Relaxed surfaces of NaAlH4 (I41/a)

Miller indices refer to the conventional cell with roughly a = 5.0 Å, c = 11.0 Å. A slab's termination, or an adsorbate's site, needn't be the most stable one. Unless it was free, the lattice is the bulk crystal's, which may come from another functional.

A (001) slab (4 Al, 16 H and 4 Na atoms), relaxed in r2SCAN:
24
Lattice="4.9581 0 0 0 4.9581 0 0 0 24.8873" pbc="T T F"
H 3.843 2.929 7.374
H 1.115 4.508 7.374
Na 2.479 1.24 8.336
Al 0 3.719 8.258
H 0.749 2.575 9.157
H 4.209 4.862 9.157
H 3.183 2.539 10.186
H 1.776 4.898 10.186
Na 0 1.24 11.058
Al 2.479 3.719 11.065
H 1.304 3.02 11.952
H 3.654 4.418 11.952
H 1.304 0.541 12.936
H 3.654 1.939 12.936
Al 2.479 1.24 13.822
Na 0 3.719 13.829
H 3.183 0.06 14.701
H 1.776 2.419 14.701
H 0.749 0.096 15.731
H 4.209 2.383 15.731
Al 0 1.24 16.629
Na 2.479 3.719 16.551
H 3.843 0.45 17.513
H 1.115 2.029 17.513

A (101) slab (6 Al, 24 H and 6 Na atoms), relaxed in r2SCAN:
36
Lattice="4.9581 0 0 -2.479 6.0562 0 0 0 27.2601" pbc="T T F"
H 2.266 2.94 7.332
Na 3.7 1.154 7.724
H 0.677 5.052 7.693
H -1.823 6.026 8.201
Al 1.281 3.712 8.374
H 0.014 2.727 8.717
H 2.426 1.33 9.525
Al 1.253 0.211 9.684
H 2.009 4.043 9.798
H -0.524 4.989 10.404
H 0.045 0.734 10.648
Na 3.742 2.779 10.804
Na 1.245 5.278 11.922
H 2.429 1.215 12.091
H 0.561 3.039 12.348
H 3.032 3.935 12.748
Al 1.247 1.748 13.071
H 0.064 0.659 13.334
H -0.064 5.365 13.926
Al -1.247 4.276 14.189
H 1.926 2.089 14.512
H -0.561 2.985 14.912
H 2.53 4.809 15.169
Na 3.713 0.746 15.338
Na 1.216 3.245 16.456
H -0.045 5.289 16.612
H 0.524 1.035 16.856
H 2.949 1.981 17.462
Al -1.253 5.812 17.576
H 2.532 4.694 17.735
H -0.014 3.297 18.544
Al 3.677 2.311 18.887
H -0.656 6.054 19.059
Na 1.258 4.87 19.536
H 4.281 0.972 19.567
H 2.692 3.084 19.928

A (112) slab (8 Al, 32 H and 8 Na atoms), relaxed in r2SCAN:
48
Lattice="6.544 0 0 0 7.0118 0 0 0 26.8872" pbc="T T F"
H 6.061 0.697 7.251
H 2.506 0.355 8.123
H 4.522 5.633 8.401
H 2.081 4.74 8.685
Al 6.233 0.946 8.813
Al 3.046 6.059 8.91
H 0.608 2.29 9.085
Na 2.87 2.468 9.076
Na 6.32 4.52 9.159
H 4.813 1.343 9.553
H 0.283 6.699 9.672
H 4.35 3.961 10.393
H 3.031 6.403 10.515
H 0.597 3.962 11.235
H 2.583 2.273 11.351
H 0.204 1.314 11.801
Na 4.455 0.871 11.892
Na 1.165 6.172 11.944
Al 1.133 2.629 12.005
Al 4.4 4.361 11.97
H 5.342 5.688 12.103
H 2.953 4.718 12.626
H 4.992 3.064 12.76
H 2.512 0.542 13.294
H 1.184 2.964 13.594
H 5.248 0.442 14.127
H 0.743 5.8 14.262
H 4.898 4.83 14.784
Al 2.564 0.876 14.882
Na 2.531 4.346 14.943
Al 5.84 6.157 14.918
Na 5.785 2.635 14.995
H 3.493 2.192 15.086
H 1.113 1.233 15.536
H 3.099 6.555 15.652
H 0.665 4.115 16.372
H 5.891 6.557 16.494
H 3.414 3.818 17.216
H 5.428 2.163 17.335
Na 3.921 5.998 17.728
Na 0.827 1.038 17.811
H 3.089 1.216 17.803
Al 0.65 4.459 17.977
Al 4.008 2.56 18.075
H 1.615 5.778 18.203
H 5.718 4.885 18.487
H 1.19 3.151 18.764
H 4.179 2.808 19.636

A (114) slab (10 Al, 40 H and 10 Na atoms), relaxed in r2SCAN:
60
Lattice="7.0118 0 0 3.5059 8.9273 0 0 0 27.6192" pbc="T T F"
H 7.256 4.971 7.507
Al 6.428 4.775 8.882
Na 2.554 5.02 8.966
H 5.003 5.608 8.974
H 6.743 7.808 8.998
H 6.126 3.215 9.181
H 9.375 7.325 9.418
H 2.76 2.832 9.493
H 4.829 0.776 9.922
Al 8.021 8.124 9.945
H 7.491 5.306 10.006
Na 4.663 7.814 9.987
H 2.158 0.687 11.034
Al 2.547 2.281 11
Na 6.041 2.206 11.156
H 3.103 5.056 11.234
H 7.646 7.612 11.458
H 1.243 3.038 11.626
H 5.697 4.435 11.739
H 10.073 8.85 11.727
H 3.849 2.492 11.951
H 4.798 6.847 12.058
Al 4.392 5.271 12.206
Na 7.887 5.297 12.195
Na 6.169 8.433 13.209
Al 9.676 8.382 13.234
H 9.336 6.792 13.359
H 6.536 2.261 13.467
H 4.838 0.278 13.694
H 4.011 4.793 13.708
H 2.173 1.721 13.925
H 6.507 6.134 13.911
H 3.981 8.665 14.153
H 8.194 4.135 14.26
Na 4.349 2.493 14.41
Al 7.854 2.545 14.385
Na 2.631 5.63 15.424
Al 6.125 5.656 15.413
H 5.72 4.08 15.562
H 6.668 8.435 15.668
H 7.456 2.076 15.892
H 4.821 6.492 15.88
H 9.274 7.889 15.993
H 2.871 3.315 16.161
H 7.415 5.87 16.385
Na 4.477 8.721 16.463
H 4.854 1.312 16.585
Al 7.971 8.645 16.619
Na 5.854 3.112 17.632
H 3.027 5.62 17.613
H 2.183 1.223 17.697
Al 2.497 2.803 17.674
H 7.758 8.095 18.126
H 8.155 3.602 18.201
H 4.392 7.712 18.438
H 3.775 3.119 18.621
H 5.515 5.319 18.645
Na 7.964 5.906 18.654
Al 4.09 6.152 18.737
H 3.262 5.956 20.112
